Relaxed structures: MnCo3Al2

In MnCo3Al2, one Al atom in 12 (site 3 of 3) was replaced by Si, Zn or Ga. All runs used one cell of 36 atoms, in which the atoms and the lattice relaxed.

MnCo3Al2 (P-3m1), spin-polarized, relaxed in r2SCAN+rVV10:
{"group": "P-3m1", "cell": {"a": 3.999, "c": 9.814}, "sites": [["Al", "1a", 0, 0, 0], ["Al", "1b", 0, 0, 0.5], ["Al", "2d", "1/3", "2/3", 0.3307], ["Co", "2c", 0, 0, 0.2528], ["Co", "2d", "1/3", "2/3", 0.0841], ["Co", "2d", "1/3", "2/3", 0.5823], ["Mn", "2d", "1/3", "2/3", 0.8355]]}

Si substituting for Al (site 3 of 3) in MnCo3Al2 (P-3m1), 1 in 12, spin-polarized, relaxed in r2SCAN:
{"group": "P31m", "cell": {"a": 6.931, "c": 9.822}, "sites": [["Al", "2b", "1/3", "2/3", 0.6695], ["Al", "3c", 0, 0.3325, 0.331], ["Al", "3c", 0, 0.6627, 0.4994], ["Al", "3c", 0, 0.6679, 0.9997], ["Co", "1a", 0, 0, 0.4236], ["Co", "1a", 0, 0, 0.9101], ["Co", "2b", "1/3", "2/3", 0.4186], ["Co", "2b", "1/3", "2/3", 0.9159], ["Co", "3c", 0, 0.3257, 0.5839], ["Co", "3c", 0, 0.3339, 0.0839], ["Co", "3c", 0, 0.6666, 0.2531], ["Co", "3c", 0, 0.6739, 0.745], ["Mn", "1a", 0, 0, 0.1638], ["Mn", "2b", "1/3", "2/3", 0.1649], ["Mn", "3c", 0, 0.3366, 0.8355], ["Si", "1a", 0, 0, 0.6699]]}

Si substituting for Al (site 3 of 3) in MnCo3Al2 (P-3m1), 1 in 12, spin-polarized, relaxed in PBEsol:
{"group": "P31m", "cell": {"a": 6.884, "c": 9.756}, "sites": [["Al", "2b", "1/3", "2/3", 0.6695], ["Al", "3c", 0, 0.332, 0.3312], ["Al", "3c", 0, 0.6631, 0.4993], ["Al", "3c", 0, 0.6682, 0.9995], ["Co", "1a", 0, 0, 0.4215], ["Co", "1a", 0, 0, 0.9104], ["Co", "2b", "1/3", "2/3", 0.4165], ["Co", "2b", "1/3", "2/3", 0.9166], ["Co", "3c", 0, 0.326, 0.5859], ["Co", "3c", 0, 0.3341, 0.0834], ["Co", "3c", 0, 0.6662, 0.2495], ["Co", "3c", 0, 0.6741, 0.7484], ["Mn", "1a", 0, 0, 0.1657], ["Mn", "2b", "1/3", "2/3", 0.1661], ["Mn", "3c", 0, 0.3367, 0.8347], ["Si", "1a", 0, 0, 0.669]]}

Zn substituting for Al (site 3 of 3) in MnCo3Al2 (P-3m1), 1 in 12, spin-polarized, relaxed in r2SCAN (doubtful):
{"group": "P31m", "cell": {"a": 6.963, "c": 9.864}, "sites": [["Al", "2b", "1/3", "2/3", 0.3302], ["Al", "3c", 0, 0.3332, 0.5007], ["Al", "3c", 0, 0.3333, 0.9998], ["Al", "3c", 0, 0.6686, 0.6702], ["Co", "1a", 0, 0, 0.0827], ["Co", "1a", 0, 0, 0.581], ["Co", "2b", "1/3", "2/3", 0.0844], ["Co", "2b", "1/3", "2/3", 0.5829], ["Co", "3c", 0, 0.3343, 0.2535], ["Co", "3c", 0, 0.3347, 0.7464], ["Co", "3c", 0, 0.665, 0.4184], ["Co", "3c", 0, 0.6666, 0.9157], ["Mn", "1a", 0, 0, 0.8346], ["Mn", "2b", "1/3", "2/3", 0.8371], ["Mn", "3c", 0, 0.6668, 0.163], ["Zn", "1a", 0, 0, 0.3296]]}

Zn substituting for Al (site 3 of 3) in MnCo3Al2 (P-3m1), 1 in 12, spin-polarized, relaxed in PBEsol:
{"group": "P31m", "cell": {"a": 6.896, "c": 9.764}, "sites": [["Al", "2b", "1/3", "2/3", 0.3307], ["Al", "3c", 0, 0.3321, 0.4993], ["Al", "3c", 0, 0.3336, 0], ["Al", "3c", 0, 0.6664, 0.6693], ["Co", "1a", 0, 0, 0.0818], ["Co", "1a", 0, 0, 0.5854], ["Co", "2b", "1/3", "2/3", 0.0832], ["Co", "2b", "1/3", "2/3", 0.5844], ["Co", "3c", 0, 0.3332, 0.7505], ["Co", "3c", 0, 0.3351, 0.2488], ["Co", "3c", 0, 0.6646, 0.4165], ["Co", "3c", 0, 0.6669, 0.9166], ["Mn", "1a", 0, 0, 0.834], ["Mn", "2b", "1/3", "2/3", 0.8342], ["Mn", "3c", 0, 0.6674, 0.1667], ["Zn", "1a", 0, 0, 0.3302]]}

Ga substituting for Al (site 3 of 3) in MnCo3Al2 (P-3m1), 1 in 12, spin-polarized, relaxed in r2SCAN (doubtful):
{"group": "P31m", "cell": {"a": 6.955, "c": 9.854}, "sites": [["Al", "2b", "1/3", "2/3", 0.3306], ["Al", "3c", 0, 0.3332, 0.0001], ["Al", "3c", 0, 0.3343, 0.5003], ["Al", "3c", 0, 0.6701, 0.6697], ["Co", "1a", 0, 0, 0.0831], ["Co", "1a", 0, 0, 0.5793], ["Co", "2b", "1/3", "2/3", 0.0844], ["Co", "2b", "1/3", "2/3", 0.5831], ["Co", "3c", 0, 0.3328, 0.2535], ["Co", "3c", 0, 0.3363, 0.7469], ["Co", "3c", 0, 0.6658, 0.418], ["Co", "3c", 0, 0.6667, 0.9159], ["Ga", "1a", 0, 0, 0.3286], ["Mn", "1a", 0, 0, 0.8335], ["Mn", "2b", "1/3", "2/3", 0.8374], ["Mn", "3c", 0, 0.6653, 0.1639]]}

Ga substituting for Al (site 3 of 3) in MnCo3Al2 (P-3m1), 1 in 12, spin-polarized, relaxed in PBEsol:
{"group": "P31m", "cell": {"a": 6.898, "c": 9.771}, "sites": [["Al", "2b", "1/3", "2/3", 0.3309], ["Al", "3c", 0, 0.3334, 0], ["Al", "3c", 0, 0.3345, 0.5005], ["Al", "3c", 0, 0.667, 0.6693], ["Co", "1a", 0, 0, 0.0827], ["Co", "1a", 0, 0, 0.5835], ["Co", "2b", "1/3", "2/3", 0.0834], ["Co", "2b", "1/3", "2/3", 0.5843], ["Co", "3c", 0, 0.3335, 0.7506], ["Co", "3c", 0, 0.3337, 0.2495], ["Co", "3c", 0, 0.6668, 0.9165], ["Co", "3c", 0, 0.6669, 0.4162], ["Ga", "1a", 0, 0, 0.3293], ["Mn", "1a", 0, 0, 0.8338], ["Mn", "2b", "1/3", "2/3", 0.8342], ["Mn", "3c", 0, 0.6658, 0.1657]]}

Ga substituting for Al (site 3 of 3) in MnCo3Al2 (P-3m1), 1 in 12, spin-polarized, relaxed in r2SCAN+rVV10:
{"group": "P31m", "cell": {"a": 6.933, "c": 9.823}, "sites": [["Al", "2b", "1/3", "2/3", 0.3307], ["Al", "3c", 0, 0.3332, 0], ["Al", "3c", 0, 0.3344, 0.5004], ["Al", "3c", 0, 0.6694, 0.6696], ["Co", "1a", 0, 0, 0.0832], ["Co", "1a", 0, 0, 0.58], ["Co", "2b", "1/3", "2/3", 0.0843], ["Co", "2b", "1/3", "2/3", 0.583], ["Co", "3c", 0, 0.3328, 0.2532], ["Co", "3c", 0, 0.3359, 0.7472], ["Co", "3c", 0, 0.666, 0.4179], ["Co", "3c", 0, 0.6667, 0.9159], ["Ga", "1a", 0, 0, 0.3288], ["Mn", "1a", 0, 0, 0.8337], ["Mn", "2b", "1/3", "2/3", 0.8369], ["Mn", "3c", 0, 0.6653, 0.1641]]}
